Relaxed structures from a DFT study of an adatom of In on free-standing monolayer 1T-HfS2

They can include metastable forms and reference structures, such as a clean host or a free molecule. Learned potentials proposed many of the starting structures, and made any amorphous part.

A slab (Hf64InS128, net moment 1 μB), relaxed in r2SCAN+rVV10:
193
Lattice="29.0665 0 0 -14.5333 25.1724 0 0 0 19" pbc="T T F"
S 27.248 1.049 7.035
S 1.84 1.065 7.074
S 5.46 1.057 7.128
S 9.086 1.052 7.143
S 12.716 1.051 7.148
S 16.346 1.053 7.14
S 19.972 1.056 7.123
S 23.595 1.064 7.069
S 0.025 4.209 7.075
S 3.653 4.208 7.116
S 7.27 4.2 7.145
S 10.9 4.196 7.147
S 14.531 4.197 7.148
S 18.161 4.2 7.138
S 21.779 4.208 7.113
S 25.409 4.207 7.066
S -1.816 7.348 7.111
S 1.829 7.347 7.129
S 5.455 7.343 7.146
S 12.717 7.342 7.149
S 16.348 7.343 7.149
S 19.977 7.345 7.14
S 23.605 7.348 7.124
S -3.636 10.492 7.133
S 0.002 10.491 7.133
S 3.637 10.49 7.144
S 7.267 10.489 7.147
S 10.9 10.489 7.149
S 14.533 10.488 7.147
S 18.164 10.489 7.147
S 21.795 10.491 7.139
S -5.452 13.636 7.143
S -1.817 13.636 7.144
S 1.818 13.635 7.145
S 5.451 13.634 7.149
S 9.084 13.634 7.148
S 12.716 13.635 7.15
S 16.349 13.634 7.147
S 19.981 13.634 7.148
S -7.268 16.78 7.144
S -3.634 16.782 7.144
S -0.001 16.781 7.145
S 3.633 16.78 7.143
S 7.267 16.777 7.142
S 10.901 16.777 7.142
S 14.531 16.777 7.143
S 18.166 16.778 7.14
S -9.082 19.924 7.133
S -5.45 19.928 7.144
S -1.818 19.929 7.144
S 1.815 19.928 7.142
S 5.449 19.924 7.133
S 9.085 19.915 7.127
S 12.716 19.904 7.117
S 16.348 19.915 7.127
S 10.901 23.048 7.073
S 14.53 23.048 7.069
S -10.896 23.072 7.113
S -7.263 23.076 7.133
S -3.633 23.076 7.145
S -0.002 23.076 7.142
S 3.629 23.075 7.132
S 7.262 23.072 7.108
S 9.083 7.342 7.151
Hf -1.817 3.175 8.428
Hf -14.509 25.159 8.427
Hf 10.876 25.159 8.428
Hf 21.786 -0.001 8.539
Hf 1.859 3.171 8.514
Hf 23.576 3.171 8.509
Hf -3.639 6.307 8.54
Hf 0.004 6.308 8.544
Hf -12.707 22.015 8.543
Hf 9.074 22.015 8.541
Hf 12.718 21.978 8.512
Hf -10.885 25.169 8.544
Hf 10.902 -0.001 8.584
Hf 14.531 0 8.582
Hf 18.159 -0.001 8.567
Hf 5.469 3.147 8.579
Hf 9.089 3.147 8.585
Hf 12.717 3.147 8.587
Hf 16.344 3.149 8.582
Hf 19.966 3.148 8.572
Hf 3.643 6.308 8.581
Hf 7.273 6.296 8.589
Hf 10.902 6.294 8.587
Hf 14.532 6.295 8.587
Hf 18.162 6.297 8.586
Hf 21.79 6.309 8.573
Hf -5.452 9.447 8.568
Hf -1.819 9.446 8.563
Hf 1.817 9.447 8.572
Hf 5.454 9.444 8.585
Hf 9.086 9.441 8.587
Hf 12.718 9.44 8.587
Hf 16.349 9.441 8.587
Hf 19.979 9.445 8.582
Hf -7.268 12.588 8.583
Hf -3.635 12.59 8.579
Hf -0.001 12.589 8.58
Hf 3.633 12.588 8.584
Hf 7.267 12.586 8.587
Hf 10.901 12.584 8.587
Hf 14.534 12.585 8.587
Hf 18.167 12.586 8.587
Hf -9.082 15.731 8.583
Hf -5.451 15.733 8.582
Hf -1.818 15.734 8.582
Hf 1.815 15.733 8.582
Hf 5.448 15.732 8.583
Hf 9.082 15.727 8.583
Hf 12.718 15.727 8.588
Hf 16.353 15.727 8.583
Hf -10.895 18.875 8.57
Hf -7.265 18.877 8.58
Hf -3.634 18.879 8.582
Hf -0.002 18.879 8.581
Hf 3.63 18.878 8.577
Hf 7.261 18.875 8.57
Hf 10.892 18.864 8.579
Hf 14.543 18.863 8.578
Hf -9.078 22.022 8.563
Hf -5.448 22.024 8.579
Hf -1.817 22.026 8.581
Hf 1.813 22.025 8.577
Hf 5.445 22.025 8.56
Hf -7.26 25.17 8.572
S -0.025 2.084 9.939
S 25.457 2.085 9.933
S -1.817 5.206 9.949
S -12.75 24.144 9.95
S 9.117 24.144 9.948
S 12.717 24.152 9.934
S 3.613 2.096 9.985
S 7.262 2.094 10.02
S 10.899 2.096 10.024
S 14.535 2.097 10.024
S 18.173 2.094 10.013
S 21.821 2.098 9.983
S 1.805 5.227 9.986
S 5.445 5.241 10.018
S 9.084 5.243 10.025
S 12.717 5.244 10.024
S 16.351 5.243 10.024
S 19.99 5.241 10.011
S 23.627 5.228 9.981
S -3.63 8.375 9.999
S -0.005 8.377 9.999
S 3.628 8.389 10.021
S 7.266 8.392 10.025
S 10.9 8.391 10.025
S 14.534 8.391 10.025
S 18.169 8.391 10.025
S 21.806 8.388 10.014
S -5.447 11.533 10.015
S -1.818 11.529 10.012
S 1.814 11.534 10.017
S 5.448 11.538 10.024
S 9.083 11.538 10.024
S 12.717 11.538 10.025
S 16.351 11.538 10.024
S 19.985 11.537 10.024
S -7.266 14.684 10.023
S -3.633 14.682 10.019
S -0.001 14.682 10.021
S 3.633 14.685 10.022
S 7.266 14.686 10.024
S 10.899 14.685 10.024
S 14.535 14.685 10.025
S 18.167 14.686 10.024
S -9.086 17.835 10.016
S -5.452 17.832 10.02
S -1.817 17.831 10.019
S 1.818 17.833 10.018
S 5.453 17.836 10.015
S 9.082 17.837 10.017
S 12.718 17.837 10.016
S 16.352 17.837 10.017
S -10.911 20.988 10.001
S -7.274 20.981 10.012
S -3.635 20.978 10.021
S 0.002 20.978 10.018
S 3.641 20.982 10.011
S 7.277 20.989 9.997
S 10.91 20.997 9.987
S 14.525 20.995 9.984
S -9.098 24.127 10
S -5.455 24.124 10.016
S -1.816 24.123 10.021
S 1.823 24.124 10.013
S 5.465 24.129 9.995
In 27.253 1.049 11.965
